Relaxed structures from a DFT study of interstitial Mn in GeSi3 (P-4m2)

They can include metastable forms and reference structures, such as a clean host or a free molecule. Learned potentials proposed many of the starting structures, and made any amorphous part.

A periodic cell (Ge12MnSi36, charge +3), relaxed in r2SCAN:
49
Lattice="-3.8855 -7.7711 -5.4926 3.8855 -7.7711 5.4926 -7.7711 3.8855 5.4926" pbc="T T T"
Si -5.827 -5.857 -2.753
Si -1.946 -9.789 -2.743
Si -5.84 -7.769 -1.388
Si -1.943 -7.76 -1.426
Si -5.794 -3.894 -1.431
Si -1.952 -11.709 -1.347
Si -1.953 -3.837 -1.343
Ge -7.75 -3.887 -0.062
Ge -3.881 -7.773 -0.038
Ge -3.902 -3.895 0.022
Si 0.015 -13.597 1.424
Si -3.878 -9.713 1.402
Si -0.009 -9.719 1.394
Si -7.776 -5.834 1.425
Si -3.884 -5.841 1.411
Si -0.017 -5.83 1.4
Si -7.763 -1.939 1.418
Si -3.885 -1.942 1.414
Si -0.007 -1.931 1.429
Mn -9.702 -3.893 1.516
Si -5.821 -9.689 2.729
Si -1.942 -9.707 2.728
Si -5.822 -5.818 2.747
Si -1.948 -5.838 2.74
Si -9.701 -1.862 2.747
Si -5.819 -1.964 2.757
Si -1.952 -1.929 2.761
Si -5.838 -11.655 4.048
Si -5.826 -7.765 4.078
Si -1.94 -7.778 4.088
Si 1.895 -7.771 4.078
Si -5.802 -3.891 4.1
Si -1.939 -3.89 4.084
Si -5.83 -0.01 4.085
Ge -7.756 -3.886 5.45
Ge -7.743 -7.776 5.473
Ge -3.889 -7.776 5.465
Ge -0.017 -7.777 5.491
Ge -3.868 -3.89 5.485
Ge -0.02 -3.886 5.493
Ge -7.747 0.007 5.486
Ge -3.901 0.003 5.476
Si -3.874 -5.836 6.897
Si 0.006 -5.837 6.9
Si -3.879 -1.945 6.897
Si -1.932 -5.854 8.23
Si -5.825 -5.832 8.202
Si -5.828 -1.944 8.199
Ge -3.903 -3.888 10.923

A periodic cell (Ge12MnSi36, charge +3, atomic moments summing to 2.4 μB), relaxed in r2SCAN:
49
Lattice="-3.8855 -7.7711 -5.4926 3.8855 -7.7711 5.4926 -7.7711 3.8855 5.4926" pbc="T T T"
Si -1.935 -9.72 -2.734
Si -5.862 -5.82 -2.727
Si -1.932 -5.831 -2.688
Si -1.958 -11.665 -1.408
Si -5.826 -7.77 -1.392
Si -1.951 -7.788 -1.38
Si -5.824 -3.863 -1.4
Si -1.948 -3.858 -1.385
Ge -7.754 -7.779 0.005
Ge -3.893 -7.776 -0.002
Ge -0.007 -7.762 0.001
Ge -7.758 -3.911 -0.007
Ge -3.889 -3.882 0.001
Ge -0.031 -0.027 -0.007
Si -3.881 -9.708 1.415
Si 0.01 -9.703 1.41
Si -7.792 -5.838 1.415
Si -3.876 -5.821 1.397
Si -0.013 -5.816 1.405
Si -3.868 -1.939 1.404
Si 0.004 -1.943 1.44
Si -0.02 -13.601 1.462
Si -7.752 -1.937 1.465
Si -1.933 -9.72 2.728
Si -5.824 -5.768 2.697
Si -1.947 -5.823 2.739
Si -5.819 -9.735 2.752
Si -5.783 -1.942 2.761
Si -1.944 -1.941 2.756
Si -5.82 -7.696 4.044
Si -5.848 -11.743 4.057
Si -1.921 -7.78 4.054
Si 1.931 -7.76 4.059
Si -5.836 -3.876 4.12
Si -1.94 -3.883 4.095
Si -5.823 -0.006 4.122
Mn -5.838 -9.714 5.457
Ge -3.849 -7.769 5.465
Ge 0.006 -7.777 5.489
Ge -7.779 -7.737 5.475
Ge -3.874 -3.899 5.484
Ge -0.003 -3.881 5.487
Ge -7.77 0.008 5.488
Si -3.901 -5.836 6.905
Si 0.007 -5.827 6.87
Si -3.889 -1.95 6.915
Si -1.93 -5.898 8.193
Si -5.829 -5.829 8.236
Si -5.839 -1.938 8.218

A periodic cell (Ge12MnSi36, charge +3, atomic moments summing to 3.8 μB), relaxed in r2SCAN:
49
Lattice="-3.8855 -7.7711 -5.4926 3.8855 -7.7711 5.4926 -7.7711 3.8855 5.4926" pbc="T T T"
Si -1.942 -9.712 -2.738
Si -5.888 -5.833 -2.705
Si -1.939 -5.83 -2.704
Si -1.957 -11.662 -1.408
Si -5.827 -7.789 -1.384
Si -1.943 -7.789 -1.382
Si -5.809 -3.865 -1.402
Si -1.937 -3.867 -1.393
Ge -0.027 -11.614 -0.003
Ge -7.764 -7.776 -0.001
Ge -3.89 -7.766 -0.002
Ge -7.745 -3.92 -0.009
Ge -3.877 -3.889 -0.005
Ge -0.005 -3.892 0.004
Ge -0.031 -0.034 0.009
Si -3.87 -9.715 1.399
Si 0.009 -9.687 1.42
Si -7.789 -5.847 1.417
Si -3.861 -5.829 1.396
Si -0.006 -5.828 1.417
Si 0.002 -1.965 1.435
Si -3.865 -1.948 1.398
Si -0.055 -13.591 1.477
Si -7.72 -1.948 1.465
Si -5.825 -9.716 2.705
Si -1.941 -9.713 2.734
Si -5.817 -5.753 2.685
Si -1.941 -5.825 2.748
Si 1.935 -5.824 2.741
Si 1.945 -9.709 2.75
Si -5.767 -1.944 2.773
Si -1.943 -1.945 2.752
Si -5.831 -11.74 4.039
Si -5.828 -7.686 4.032
Si -1.925 -7.78 4.076
Si 1.93 -7.759 4.083
Si -5.825 -3.882 4.12
Si -1.938 -3.888 4.092
Si -5.832 -0.007 4.123
Mn -5.851 -9.713 5.432
Ge 0 -7.781 5.488
Ge -3.856 -7.747 5.481
Ge -7.77 -3.87 5.489
Ge -3.869 -3.88 5.486
Ge -0.004 -3.882 5.484
Si -3.905 -5.815 6.903
Si 0.003 -5.829 6.873
Si -3.904 -1.946 6.905
Si -1.94 -5.903 8.186

A periodic cell (Ge12MnSi36, charge +1, atomic moments summing to 3.7 μB), relaxed in r2SCAN:
49
Lattice="-3.8855 -7.7711 -5.4926 3.8855 -7.7711 5.4926 -7.7711 3.8855 5.4926" pbc="T T T"
Si -1.943 -9.714 -2.731
Si -5.869 -5.825 -2.722
Si -1.937 -5.834 -2.687
Si -1.95 -11.665 -1.411
Si -5.83 -7.777 -1.398
Si -1.948 -7.787 -1.386
Si -5.821 -3.868 -1.41
Si -1.941 -3.873 -1.391
Ge -3.89 -11.65 0.003
Ge -0.009 -11.639 -0.003
Ge -7.765 -7.772 0.011
Ge -3.893 -7.772 0.007
Ge -0.004 -7.771 0.009
Ge -7.76 -3.9 -0.002
Ge -3.888 -3.88 0.007
Ge -0.002 -3.884 0.013
Ge -0.035 -0.042 0.005
Si -3.88 -9.71 1.401
Si 0.01 -9.712 1.407
Si -7.792 -5.832 1.405
Si -3.874 -5.826 1.389
Si 0 -5.829 1.399
Si 0 -1.958 1.426
Si -3.872 -1.94 1.394
Si -0.028 -13.623 1.455
Si -7.742 -1.921 1.457
Si -5.825 -9.714 2.74
Si -1.939 -9.713 2.738
Si 1.945 -9.721 2.749
Si -5.828 -5.768 2.707
Si -1.94 -5.82 2.742
Si 1.94 -5.829 2.742
Si -5.786 -1.94 2.774
Si -1.947 -1.943 2.757
Si -5.853 -11.716 4.04
Si -5.809 -7.701 4.031
Si -1.924 -7.769 4.057
Si 1.936 -7.773 4.066
Si -5.829 -3.881 4.109
Si -1.942 -3.887 4.086
Si -5.828 -0.002 4.11
Mn -5.821 -9.713 5.479
Ge 0.003 -7.778 5.486
Ge -3.847 -7.743 5.473
Ge -3.877 -3.889 5.495
Si -3.893 -5.827 6.894
Si 0.002 -5.83 6.865
Si -3.891 -1.951 6.897
Si -1.933 -5.878 8.207

A periodic cell (Ge12MnSi36, charge -1, atomic moments summing to 2.7 μB), relaxed in r2SCAN:
49
Lattice="-3.8855 -7.7711 -5.4926 3.8855 -7.7711 5.4926 -7.7711 3.8855 5.4926" pbc="T T T"
Si -1.939 -9.712 -2.738
Si -5.842 -5.836 -2.739
Si -1.943 -5.822 -2.735
Si -1.931 -11.655 -1.412
Si -5.83 -7.781 -1.397
Si -1.945 -7.765 -1.418
Si -5.817 -3.883 -1.423
Si -1.943 -3.885 -1.41
Ge -3.879 -11.649 -0.002
Ge -0.004 -11.623 0.02
Ge -3.875 -7.782 0.004
Ge -0.007 -7.761 0.005
Ge -7.738 -3.918 0.004
Ge -3.879 -3.879 0
Ge -0.004 -3.88 0.01
Ge 0.001 -0.031 0.02
Si -0.025 -13.6 1.419
Si -3.887 -9.715 1.407
Si 0.005 -9.699 1.408
Si -7.782 -5.842 1.402
Si -3.884 -5.833 1.392
Si 0.003 -5.821 1.399
Si -7.771 -1.946 1.405
Si -3.887 -1.939 1.394
Si 0.004 -1.95 1.417
Si -1.938 -9.711 2.742
Si -5.83 -5.815 2.739
Si -1.939 -5.826 2.744
Si -5.813 -9.72 2.759
Si 1.936 -9.71 2.76
Si 1.947 -5.827 2.752
Si -5.824 -1.941 2.752
Si -1.949 -1.949 2.752
Si -5.81 -11.692 4.06
Si -1.938 -7.77 4.068
Si 1.959 -7.769 4.083
Si -5.818 -7.738 4.058
Si -5.835 -3.888 4.091
Si -1.949 -3.891 4.091
Si -5.838 0.002 4.088
Mn -5.839 -9.712 5.507
Ge -3.858 -7.751 5.495
Ge 0.006 -7.767 5.491
Ge -3.892 -3.888 5.505
Ge -3.897 -0.009 5.503
Si -3.902 -5.83 6.898
Si -0.01 -5.822 6.882
Si -3.88 -1.949 6.901
Si -1.953 -5.84 8.233

A periodic cell (Ge12MnSi36, charge -3), relaxed in r2SCAN:
49
Lattice="-3.8855 -7.7711 -5.4926 3.8855 -7.7711 5.4926 -7.7711 3.8855 5.4926" pbc="T T T"
Si -1.925 -9.711 -2.713
Si -5.855 -5.843 -2.734
Si -1.934 -3.912 -1.46
Si -1.919 -11.676 -1.399
Si -5.838 -7.774 -1.402
Si -1.945 -7.729 -1.439
Si -5.829 -3.886 -1.424
Ge 0.01 -15.495 0.023
Ge -3.874 -11.663 0.028
Ge -3.873 -7.774 0.01
Ge -7.776 -3.882 0.006
Ge -3.858 -3.879 -0.025
Ge -7.755 -7.776 0.058
Si -3.925 -9.712 1.433
Si 0.021 -9.738 1.386
Si -7.773 -5.818 1.427
Si -3.897 -5.81 1.395
Si -0.011 -5.816 1.392
Si -7.733 -1.95 1.403
Si -3.884 -1.949 1.401
Si 0.037 -1.906 1.403
Si -0.063 -13.568 1.454
Si -1.933 -9.735 2.722
Si -1.953 -5.822 2.746
Si 1.939 -5.834 2.739
Si -9.71 -1.944 2.672
Si -1.923 -1.939 2.738
Si -5.846 -9.718 2.809
Si -5.811 -5.796 2.761
Si -5.819 -1.927 2.767
Si -5.836 -11.657 4.044
Si -5.855 -7.745 3.976
Si -1.958 -7.793 4.06
Si 1.955 -7.765 4.083
Si -5.816 -3.869 4.095
Si -1.928 -3.882 4.083
Si -5.803 0 4.111
Ge -7.731 -7.788 5.483
Ge -3.908 -7.812 5.461
Ge -0.006 -7.781 5.508
Ge -7.77 -3.887 5.492
Ge -3.87 -3.919 5.512
Ge -7.772 0.028 5.49
Mn -5.854 -9.69 5.556
Si -3.898 -5.881 6.88
Si -0.037 -5.845 6.907
Si -3.874 -1.973 6.925
Si -5.82 -5.83 8.24
Si -1.97 -5.834 8.268

A periodic cell (Ge12MnSi36, charge -3, atomic moments summing to 2.7 μB), relaxed in r2SCAN:
49
Lattice="-3.8855 -7.7711 -5.4926 3.8855 -7.7711 5.4926 -7.7711 3.8855 5.4926" pbc="T T T"
Si -1.939 -9.717 -2.731
Si -5.831 -5.833 -2.736
Si -1.941 -5.83 -2.724
Si -1.925 -11.659 -1.423
Si -5.839 -7.778 -1.414
Si -1.947 -7.765 -1.413
Si -5.818 -3.879 -1.439
Si -1.934 -3.882 -1.423
Ge -3.87 -11.652 0.01
Ge -7.769 -7.778 0.028
Ge -3.886 -7.774 0.009
Ge 0 -7.772 0.014
Ge -7.74 -3.919 0.013
Ge -3.87 -3.876 -0.013
Ge -0.01 -0.024 0.017
Si -0.023 -13.593 1.436
Si -3.906 -9.713 1.41
Si -0.002 -9.712 1.409
Si -7.777 -5.844 1.419
Si -3.881 -5.818 1.389
Si 0.004 -5.828 1.394
Si -7.765 -1.957 1.415
Si 0 -1.951 1.408
Si -3.892 -1.937 1.399
Si -1.946 -9.713 2.746
Si -5.809 -5.798 2.739
Si -1.939 -5.825 2.748
Si -5.836 -9.721 2.765
Si 1.944 -9.716 2.754
Si -5.819 -1.939 2.762
Si -1.947 -1.946 2.755
Si -5.835 -7.734 4.009
Si -5.82 -11.678 4.061
Si -1.948 -7.768 4.069
Si 1.941 -7.774 4.065
Si -5.835 -3.884 4.081
Si -1.943 -3.884 4.087
Si -5.818 0.002 4.09
Mn -5.842 -9.691 5.527
Ge -3.88 -7.756 5.488
Ge 0 -7.769 5.502
Ge -7.756 -7.742 5.489
Ge -3.889 -3.893 5.505
Ge -7.763 0.006 5.501
Si -3.895 -5.844 6.889
Si -0.009 -5.832 6.892
Si -3.887 -1.944 6.904
Si -1.949 -5.853 8.243
Si -5.821 -1.944 8.242

A periodic cell (Ge12MnSi36, charge -2, atomic moments summing to 2.4 μB), relaxed in r2SCAN:
49
Lattice="-3.8855 -7.7711 -5.4926 3.8855 -7.7711 5.4926 -7.7711 3.8855 5.4926" pbc="T T T"
Si -1.936 -9.715 -2.732
Si -5.839 -5.834 -2.738
Si -1.941 -5.828 -2.728
Si -1.933 -11.659 -1.413
Si -5.83 -7.775 -1.412
Si -1.941 -7.768 -1.413
Si -5.822 -3.882 -1.423
Si -1.937 -3.879 -1.421
Ge -3.879 -11.652 0.006
Ge -7.766 -7.782 0.02
Ge -3.877 -7.775 0.005
Ge 0.001 -7.774 0.014
Ge -7.746 -3.919 0.014
Ge -3.87 -3.877 -0.01
Ge 0.001 -3.875 0.01
Ge -0.002 -0.015 0.021
Si -0.024 -13.589 1.442
Si -3.897 -9.712 1.411
Si 0.001 -9.714 1.409
Si -7.781 -5.845 1.414
Si -3.883 -5.82 1.395
Si 0.005 -5.825 1.397
Si -7.766 -1.953 1.414
Si -3.889 -1.942 1.397
Si 0.007 -1.941 1.414
Si -1.941 -9.718 2.744
Si -5.817 -5.81 2.734
Si -1.938 -5.825 2.744
Si -1.945 -1.945 2.748
Si -5.832 -9.72 2.754
Si 1.942 -9.711 2.752
Si -5.819 -1.942 2.757
Si -5.839 -7.738 4.016
Si -5.816 -11.68 4.054
Si -1.942 -7.773 4.07
Si 1.954 -7.769 4.073
Si -5.835 -3.889 4.088
Si -1.947 -3.887 4.087
Si -5.826 0.003 4.096
Mn -5.842 -9.702 5.517
Ge -3.877 -7.758 5.486
Ge 0.007 -7.771 5.5
Ge -7.763 -7.744 5.493
Ge -3.89 -3.892 5.503
Si -3.902 -5.837 6.892
Si -0.014 -5.826 6.891
Si -3.89 -1.951 6.904
Si -1.956 -5.84 8.239
Si -5.822 -1.944 8.242

A periodic cell (Ge12MnSi36, atomic moments summing to 3.1 μB), relaxed in r2SCAN:
49
Lattice="-3.8855 -7.7711 -5.4926 3.8855 -7.7711 5.4926 -7.7711 3.8855 5.4926" pbc="T T T"
Si -1.938 -9.72 -2.729
Si -5.853 -5.822 -2.735
Si -1.946 -5.827 -2.706
Si -1.933 -11.664 -1.401
Si -5.829 -7.772 -1.402
Si -1.951 -7.779 -1.4
Si -5.811 -3.874 -1.412
Si -1.932 -3.878 -1.401
Ge -3.884 -11.647 0.007
Ge -3.891 -7.78 0.008
Ge -0.008 -7.779 0.004
Ge -7.736 -3.935 0.004
Ge -3.871 -3.878 0.001
Ge 0.007 -3.897 0.012
Ge -0.038 -0.063 0.017
Si -0.023 -13.65 1.432
Si -3.896 -9.71 1.419
Si 0.007 -9.725 1.399
Si -7.784 -5.846 1.407
Si -3.875 -5.825 1.387
Si 0.002 -5.842 1.399
Si -7.77 -1.952 1.412
Si 0.002 -1.973 1.426
Si -3.883 -1.938 1.396
Si -1.939 -9.714 2.742
Si 1.942 -9.719 2.746
Si -5.825 -5.758 2.716
Si -1.94 -5.821 2.746
Si -5.834 -9.685 2.78
Si 1.94 -5.829 2.75
Si -5.821 -1.915 2.753
Si -1.949 -1.944 2.756
Si -5.798 -7.679 4.023
Si -5.834 -11.704 4.086
Si -1.935 -7.769 4.064
Si 1.935 -7.777 4.072
Si -5.836 -3.853 4.094
Si -1.947 -3.886 4.094
Si -5.826 0.021 4.095
Mn -5.824 -9.708 5.481
Ge -7.745 -7.774 5.487
Ge -0.003 -7.775 5.489
Ge -3.865 -7.746 5.476
Ge -3.891 -3.883 5.501
Ge -3.883 -0.008 5.502
Si -3.895 -5.826 6.887
Si -0.003 -5.826 6.873
Si -3.887 -1.947 6.905
Si -1.942 -5.832 8.217

A periodic cell (Ge12MnSi36, charge +2, atomic moments summing to 4.3 μB), relaxed in r2SCAN:
49
Lattice="-3.8855 -7.7711 -5.4926 3.8855 -7.7711 5.4926 -7.7711 3.8855 5.4926" pbc="T T T"
Si -1.942 -9.714 -2.736
Si -5.895 -5.835 -2.699
Si -1.94 -5.83 -2.704
Si -1.962 -11.664 -1.416
Si -5.825 -7.789 -1.39
Si -1.945 -7.789 -1.392
Si -5.807 -3.868 -1.411
Si -1.942 -3.868 -1.4
Ge -0.034 -11.621 0.005
Ge -7.762 -7.777 0.007
Ge -3.889 -7.768 0.007
Ge -0.004 -7.759 0.005
Ge -7.738 -3.914 0.001
Ge -3.881 -3.888 0.006
Ge -0.008 -3.891 0.01
Ge -0.035 -0.026 0.012
Si -3.867 -9.715 1.391
Si 0.009 -9.692 1.41
Si -7.788 -5.845 1.406
Si -3.864 -5.829 1.389
Si -0.006 -5.828 1.404
Si 0.005 -1.96 1.418
Si -3.862 -1.948 1.394
Si -0.065 -13.593 1.469
Si -7.706 -1.948 1.462
Si -5.824 -9.713 2.71
Si -1.939 -9.714 2.739
Si -5.82 -5.759 2.697
Si -1.942 -5.824 2.749
Si 1.935 -5.825 2.742
Si 1.944 -9.708 2.754
Si -5.759 -1.945 2.789
Si -1.937 -1.944 2.755
Si -5.827 -11.727 4.034
Si -5.827 -7.694 4.029
Si -1.921 -7.776 4.065
Si 1.925 -7.757 4.075
Si -5.826 -3.885 4.117
Si -1.938 -3.887 4.081
Si -5.83 -0.005 4.119
Mn -5.845 -9.706 5.457
Ge -3.847 -7.753 5.49
Ge -0.003 -7.782 5.499
Ge -3.868 -3.884 5.492
Ge -0.008 -3.881 5.491
Si -3.904 -5.818 6.894
Si -0.002 -5.829 6.867
Si -3.903 -1.948 6.894
Si -1.944 -5.895 8.199

A periodic cell (Ge12MnSi36, charge +2, atomic moments summing to 4.3 μB), relaxed in r2SCAN:
49
Lattice="-3.8855 -7.7711 -5.4926 3.8855 -7.7711 5.4926 -7.7711 3.8855 5.4926" pbc="T T T"
Si -1.958 -9.713 -2.737
Si -5.862 -5.836 -2.718
Si -1.966 -5.829 -2.728
Si -2 -11.65 -1.395
Si -5.866 -7.777 -1.379
Si -2.004 -7.775 -1.396
Si -5.848 -3.898 -1.374
Si -1.999 -3.893 -1.389
Ge -0.032 -11.734 -0.04
Ge -3.926 -7.768 0.017
Ge -0.031 -7.772 -0.045
Ge -7.793 -3.885 0.021
Ge -3.915 -3.892 0.033
Ge -11.607 -3.885 0.06
Si -0.03 -5.739 1.344
Si -0.033 -13.602 1.445
Si -0.036 -9.794 1.356
Si -3.921 -9.699 1.407
Si -7.795 -5.826 1.407
Si -3.922 -5.84 1.412
Si -7.798 -1.963 1.429
Si -3.912 -1.966 1.43
Si -0.03 -1.943 1.442
Mn -0.04 -7.753 2.715
Si -5.856 -9.723 2.761
Si -1.99 -9.728 2.776
Si 1.923 -9.727 2.76
Si -5.862 -5.826 2.756
Si -1.986 -5.803 2.766
Si 1.933 -5.822 2.757
Si -5.858 -1.942 2.764
Si -1.973 -1.939 2.77
Si -5.831 -11.658 4.093
Si -5.854 -7.772 4.072
Si -5.835 -3.888 4.09
Si -1.962 -3.872 4.118
Si -5.831 -0.003 4.091
Si -2.044 -7.761 4.172
Si 1.981 -7.775 4.167
Ge -7.795 0.083 5.443
Ge -3.912 -3.887 5.505
Ge -0.028 -3.879 5.523
Ge -3.917 0.004 5.518
Ge -3.991 -7.774 5.565
Ge -0.029 -7.772 5.567
Si -3.903 -5.807 6.911
Si -0.027 -5.807 6.92
Si -3.902 -1.95 6.891
Si -1.969 -5.83 8.261

A periodic cell (Ge12MnSi36, charge +2, atomic moments summing to 4.3 μB), relaxed in r2SCAN:
49
Lattice="-3.8855 -7.7711 -5.4926 3.8855 -7.7711 5.4926 -7.7711 3.8855 5.4926" pbc="T T T"
Si -1.916 -5.916 -2.665
Si -5.816 -5.828 -2.713
Si -1.993 -11.662 -1.435
Si -5.803 -7.78 -1.396
Si -5.805 -3.892 -1.383
Si -1.923 -7.852 -1.332
Si -1.916 -3.892 -1.341
Ge -0.047 -11.663 -0.053
Ge -3.883 -11.663 0.025
Ge -7.739 -7.781 0.009
Ge -3.884 -7.779 0.027
Ge -11.602 -3.901 0.022
Ge -7.753 -3.912 0.006
Ge -3.879 -3.895 0.028
Si 0.008 -13.619 1.424
Si -3.859 -9.722 1.409
Si 0.018 -9.702 1.416
Si -7.744 -5.848 1.407
Si -3.857 -5.842 1.412
Si 0.023 -5.831 1.409
Si -7.728 -1.98 1.412
Si -3.853 -1.955 1.416
Si 0.01 -1.955 1.418
Si -5.803 -9.74 2.748
Si -9.688 -5.835 2.734
Si -5.804 -5.821 2.746
Si -1.916 -5.815 2.745
Si -1.924 -9.742 2.758
Si 1.973 -9.64 2.829
Si -5.791 -1.945 2.765
Si -1.922 -1.949 2.768
Si -1.83 -7.774 4.042
Si -5.8 -11.666 4.093
Si -5.802 -7.781 4.053
Si -5.802 -3.894 4.087
Si -1.921 -3.892 4.097
Si -5.789 -0.013 4.1
Si 1.977 -7.703 4.156
Ge -3.773 -7.793 5.42
Ge 0.03 -7.777 5.538
Ge -7.72 -3.881 5.505
Ge -3.868 -3.887 5.49
Ge -7.715 -0.004 5.507
Mn -5.768 -7.773 6.944
Si -3.837 -5.822 6.899
Si 0.026 -5.827 6.907
Si -3.853 -1.951 6.894
Si -5.796 -1.946 8.225
Si -1.907 -5.847 8.266

A periodic cell (Ge12MnSi36, charge +1, atomic moments summing to 3.6 μB), relaxed in r2SCAN:
49
Lattice="-3.8855 -7.7711 -5.4926 3.8855 -7.7711 5.4926 -7.7711 3.8855 5.4926" pbc="T T T"
Si -5.843 -5.836 -2.806
Si -1.933 -11.671 -1.464
Si -5.863 -7.784 -1.466
Si -1.93 -7.787 -1.471
Si -1.926 -3.899 -1.465
Si -5.799 -3.895 -1.37
Ge -3.893 -7.709 -0.11
Ge -7.763 -3.903 0.044
Ge -3.828 -3.898 -0.017
Si -0.006 -9.732 1.332
Si -3.911 -9.648 1.275
Si -0.006 -5.847 1.349
Si -0.007 -13.598 1.352
Si -7.773 -5.872 1.377
Si -3.892 -5.841 1.372
Si -3.896 -1.957 1.37
Si -0.007 -1.966 1.353
Si -7.772 -1.931 1.373
Mn -3.848 -11.668 2.664
Si -5.833 -9.716 2.698
Si -1.954 -9.744 2.67
Si -1.942 -5.857 2.697
Si -9.723 -5.847 2.696
Si -5.832 -5.846 2.711
Si -9.72 -1.953 2.7
Si -5.833 -1.956 2.716
Si -1.947 -1.96 2.698
Si -5.824 -7.789 4.048
Si -1.967 -7.808 4.027
Si 1.947 -7.789 4.005
Si -5.836 -3.904 4.042
Si -1.967 -3.912 4.033
Si -5.844 -11.688 4.088
Si -5.828 -0.024 4.062
Ge -7.772 -7.787 5.44
Ge -3.889 -7.788 5.45
Ge 0.003 -7.846 5.392
Ge -7.778 -3.897 5.447
Ge -3.897 -3.901 5.444
Ge -0.004 -3.904 5.406
Ge 3.843 -7.782 5.467
Ge -7.777 -0.018 5.453
Ge -3.888 -0.021 5.46
Si -0.045 -5.916 6.791
Si -3.895 -5.844 6.828
Si -3.889 -1.968 6.841
Si -5.835 -5.852 8.179
Si -1.972 -5.876 8.199
Si -5.834 -1.954 8.184

A periodic cell (Ge12MnSi36, atomic moments summing to 3 μB), relaxed in r2SCAN:
49
Lattice="-3.8855 -7.7711 -5.4926 3.8855 -7.7711 5.4926 -7.7711 3.8855 5.4926" pbc="T T T"
Si -5.845 -5.804 -2.755
Si -1.964 -5.772 -2.731
Si -1.941 -11.626 -1.399
Si -5.831 -7.761 -1.446
Si -1.955 -7.729 -1.37
Si -5.839 -3.867 -1.41
Si -1.947 -3.849 -1.391
Ge -0.019 -15.522 0.003
Ge -0.006 -11.642 0.013
Ge -3.922 -7.756 0.011
Ge -7.794 -3.914 -0.021
Ge -3.897 -3.869 -0.002
Ge -0.005 -3.861 0.009
Ge 0.003 -7.75 0.077
Si -7.809 -5.928 1.317
Si -0.011 -13.584 1.401
Si -3.903 -9.71 1.396
Si -0.01 -9.713 1.416
Si -3.915 -5.8 1.404
Si -0.009 -5.785 1.417
Si -7.796 -1.893 1.377
Si -3.892 -1.924 1.38
Si 0.011 -1.921 1.395
Si -5.849 -9.699 2.74
Si -1.959 -9.701 2.742
Si -9.699 -5.818 2.743
Si -5.884 -5.798 2.727
Si -1.961 -5.799 2.743
Mn -7.759 -3.934 2.713
Si -5.826 -1.909 2.726
Si -1.944 -1.933 2.725
Si 1.933 -9.689 2.754
Si 1.934 -5.793 2.758
Si -5.862 -11.643 4.075
Si -1.949 -7.752 4.066
Si -5.874 -7.745 4.058
Si 1.931 -7.741 4.079
Si -1.947 -3.863 4.076
Si -5.832 -3.825 4.117
Si -5.865 0.012 4.062
Ge -3.911 -7.755 5.439
Ge -3.897 -0.074 5.423
Ge -0.013 -7.753 5.483
Ge -3.878 -3.904 5.5
Ge -0.011 -3.874 5.486
Si -3.905 -5.852 6.893
Si -0.016 -5.814 6.884
Si -3.907 -1.958 6.891
Si -1.96 -5.813 8.229

A periodic cell (Ge12MnSi36, atomic moments summing to 3.2 μB), relaxed in r2SCAN:
49
Lattice="-3.8855 -7.7711 -5.4926 3.8855 -7.7711 5.4926 -7.7711 3.8855 5.4926" pbc="T T T"
Si -5.858 -5.847 -2.756
Si -1.962 -11.673 -1.464
Si -5.85 -7.79 -1.43
Si -1.947 -7.784 -1.443
Si -5.845 -3.905 -1.428
Si -1.957 -3.906 -1.434
Ge -0.014 -11.645 0.022
Ge -3.892 -7.773 -0.043
Ge -7.792 -3.889 -0.023
Ge -3.898 -3.905 -0.024
Ge -0.03 -0.051 0.033
Si -3.841 -9.738 1.314
Si -0.049 -5.845 1.345
Si -0.022 -13.613 1.431
Si 0.002 -9.702 1.391
Si -7.782 -5.834 1.366
Si -3.902 -5.846 1.375
Si -7.776 -1.952 1.371
Si -3.9 -1.967 1.376
Si -0.007 -1.996 1.397
Si -5.731 -9.711 2.682
Si -1.945 -9.737 2.726
Si 1.858 -5.865 2.709
Si -9.707 -5.839 2.721
Si -5.844 -5.83 2.718
Si -1.967 -5.844 2.729
Si -9.706 -1.956 2.729
Si -5.836 -1.958 2.728
Si -1.963 -1.96 2.728
Si -5.84 -11.655 4.036
Mn -7.771 -9.723 3.974
Si -5.824 -7.782 4.018
Si -1.955 -7.79 4.06
Si 1.9 -7.803 4.05
Si -5.831 -3.896 4.062
Si -1.961 -3.904 4.065
Si -5.829 -0.019 4.065
Ge -3.904 -7.789 5.464
Ge -0.023 -7.792 5.487
Ge -7.779 -3.906 5.455
Ge -3.898 -3.905 5.489
Ge -0.005 -3.929 5.455
Ge -7.779 -0.013 5.451
Ge -3.892 -0.024 5.493
Si -3.892 -5.856 6.867
Si -0.021 -5.849 6.878
Si -3.884 -1.966 6.9
Si -5.822 -5.854 8.219
Si -1.962 -5.845 8.226

A periodic cell (Ge12MnSi36, charge -1, atomic moments summing to 2.5 μB), relaxed in r2SCAN:
49
Lattice="-3.8855 -7.7711 -5.4926 3.8855 -7.7711 5.4926 -7.7711 3.8855 5.4926" pbc="T T T"
Si -1.946 -9.683 -2.72
Si -5.8 -5.806 -2.698
Si -1.944 -5.8 -2.717
Si -1.955 -11.636 -1.403
Si -5.805 -7.739 -1.376
Si -1.951 -7.738 -1.396
Si -1.922 -3.855 -1.359
Si -5.839 -3.864 -1.341
Ge -3.877 -11.634 0.031
Ge -3.866 -7.756 0.037
Ge -7.759 -7.75 0.023
Ge -7.788 -3.856 0.043
Ge 0.021 -3.858 0.045
Ge -3.867 -3.853 0.08
Si 0.005 -13.595 1.38
Si -3.857 -9.697 1.429
Si 0.004 -9.677 1.374
Si -7.766 -5.813 1.429
Si -3.871 -5.815 1.43
Si 0.001 -5.817 1.432
Si -7.777 -1.905 1.429
Si -3.879 -1.896 1.438
Si -0.001 -1.905 1.433
Mn 0.023 -11.642 2.792
Si -5.813 -9.687 2.758
Si -1.916 -9.684 2.785
Si 1.949 -9.696 2.769
Si -5.811 -5.81 2.767
Si -1.934 -5.804 2.786
Si 1.943 -5.812 2.77
Si -5.823 -1.905 2.769
Si -1.936 -1.907 2.785
Si -5.831 -11.627 4.093
Si 1.928 -7.76 4.092
Si -5.804 -7.749 4.097
Si -1.923 -7.75 4.116
Si -5.813 -3.86 4.097
Si -1.935 -3.856 4.108
Si -5.818 0.03 4.108
Ge -7.761 -7.753 5.458
Ge 3.876 -7.761 5.494
Ge -3.868 -7.743 5.515
Ge 0.011 -7.733 5.531
Ge -3.877 -3.866 5.519
Ge -7.766 -3.848 5.493
Si -3.885 -5.806 6.916
Si 0.028 -5.799 6.93
Si -3.883 -1.922 6.917
Si -1.933 -5.802 8.262
